Relaxed surfaces of Al3BeAs3S (Pmn21)

Miller indices refer to the conventional cell with roughly a = 7.7 Å, b = 6.7 Å, c = 6.3 Å. A slab's termination, or an adsorbate's site, needn't be the most stable one. Unless it was free, the lattice is the bulk crystal's, which may come from another functional.

A (010) slab (12 Al, 12 As, 4 Be and 4 S atoms), relaxed in r2SCAN:
32
Lattice="6.3586 0 0 0 7.7421 0 0 0 25.4453" pbc="T T F"
As 5.696 3.871 6.759
S 5.456 0 7.205
Al 3.484 3.871 7.538
Be 3.506 0 7.71
As 2.377 1.834 8.167
Al 6.263 1.958 8.188
Al 6.263 5.784 8.188
As 2.377 5.908 8.167
Al 3.144 1.927 10.512
As 5.579 2.048 10.545
As 5.579 5.694 10.545
Al 3.144 5.815 10.512
Al 6.305 0 11.625
Be 0.018 3.871 11.567
S 2.258 3.871 11.578
As 2.384 0 11.788
As 5.564 3.871 13.657
Al 3.125 3.871 13.821
Be 3.197 0 13.879
S 5.437 0 13.867
As 2.4 1.823 14.9
Al 6.323 1.944 14.933
Al 6.323 5.798 14.933
As 2.4 5.919 14.9
Al 3.083 1.913 17.257
As 5.557 2.037 17.279
As 5.557 5.705 17.279
Al 3.083 5.829 17.257
Be 0.327 3.871 17.736
Al 0.305 0 17.908
S 2.277 3.871 18.24
As 2.517 0 18.687

A (120) slab (24 Al, 24 As, 8 Be and 8 S atoms), relaxed in r2SCAN:
64
Lattice="6.3586 0 0 0 16.8718 0 0 0 26.0348" pbc="T T F"
As 5.641 1.123 6.813
As 2.435 3.724 7.12
Al 3.419 1.588 7.523
As 5.666 8.028 7.641
Al 0.207 3.129 7.737
S 2.255 10.155 8.195
Al 3.451 8.24 8.408
Be 0.24 9.788 8.54
S 5.43 14.667 8.712
As 2.367 16.751 8.87
Al 6.252 16.826 8.878
Be 3.477 14.885 9.185
Al 3.137 4.411 9.344
As 5.573 4.389 9.536
Al 6.296 6.724 9.575
As 2.376 6.67 9.851
As 5.573 11.072 10
Al 3.128 11.083 10.144
As 2.383 13.384 10.352
Al 6.296 13.379 10.424
Al 3.131 0.879 10.995
As 5.571 1.009 10.99
Be 0.02 3.096 11.204
S 2.26 3.091 11.179
S 5.444 7.567 11.713
Be 3.207 7.567 11.767
As 2.39 9.661 11.978
Al 6.309 9.786 11.962
Al 3.134 14.19 12.549
As 5.571 14.136 12.626
Al 6.301 16.444 12.81
As 2.383 16.479 12.929
As 5.562 3.945 13.105
Al 3.122 3.98 13.225
As 2.392 6.289 13.409
Al 6.313 6.235 13.486
Al 3.129 10.638 14.073
As 5.57 10.763 14.056
Be 0.028 12.857 14.268
S 2.265 12.857 14.321
Be 3.2 0.456 14.831
S 5.439 0.461 14.856
As 2.392 2.543 15.045
Al 6.31 2.674 15.04
Al 3.116 7.046 15.611
As 5.563 7.04 15.683
Al 6.307 9.342 15.891
As 2.394 9.353 16.035
As 5.555 13.754 16.184
Al 3.117 13.7 16.46
As 2.393 16.035 16.499
Al 6.316 16.013 16.691
Be 0.298 5.539 16.85
Al 3.073 3.598 17.157
As 5.546 3.674 17.164
S 2.251 5.758 17.323
Be 3.419 10.637 17.495
Al 0.271 12.185 17.627
S 5.434 10.27 17.84
Al 3.386 0.423 18.298
As 2.487 12.396 18.393
Al 0.24 1.964 18.512
As 5.614 16.7 18.915
As 2.462 2.429 19.222
